Orthorhombic Y8P4TeSe3 from first principles

Y8P4TeSe3 was derived from Y2PTe (P63/mmc; itself a constructed crystal) by replacing 75% of the Te by Se in an ordered pattern.

Method
We optimised the atoms and lattice with plane-wave r2SCAN in VASP, keeping the symmetry. For comparison we relaxed it with PBEsol (VASP) and the machine-learned potential PET-MAD-S 1.6.

Computing times, on virtual CPUs of a shared Intel Xeon server
Method | k-points | One run
r2SCAN (VASP) | 7×7×7 | 2.9 min on 16 CPUs
PBEsol (VASP) | 7×7×7 | 2.3 min on 12 CPUs
PET-MAD-S 1.6 | n/a | under 1 s on 1 CPU
One run is the wall time to compute the 16-atom cell from scratch, at fixed geometry with those k-points, plus any analysis of its bands, orbitals and charges, which differs between methods.

The formation energy's elemental references include orthorhombic P. The density of states is a broadened average over interpolated bands, and can be 20% or more from the value at the Fermi level itself.

Structure
Orthorhombic, Imm2 (No. 44), with a = 4.032 Å, b = 27.582 Å, c = 6.979 Å
P 4d (0, 0.1258, 0.000), 4d (0, 0.3722, 0.000)
Y 4d (0, 0.0727, 0.658), 4d (0, 0.4290, 0.674), 4d (0, 0.1819, 0.331), 4d (0, 0.3186, 0.336)
Se 4d (0, 0.2497, 2/3), 2a (0, 0, 0.335)
Te 2b (0, 1/2, 0.332)

Properties
Method | Formation energy (eV/atom) | Volume per atom (Å³) | Bulk modulus (GPa) | Density of states within 0.4 eV of E_F (states/eV per atom)
r2SCAN | −1.986 | 24.25 | n/a | 0.37
PBEsol | −1.790 | 23.38 | n/a | 0.37
PET-MAD-S 1.6 | −1.960 | 24.47 | 67 | n/a

It has no band gap in r2SCAN, and the states at the Fermi level are mainly Y d.

Stability
At 0 K, PET-MAD-S 1.6 finds no imaginary vibration in a supercell of 32 atoms. Its r2SCAN energy of mixing from Y2PTe and Y2PSe in the P63/mmc structure is +7 meV/atom.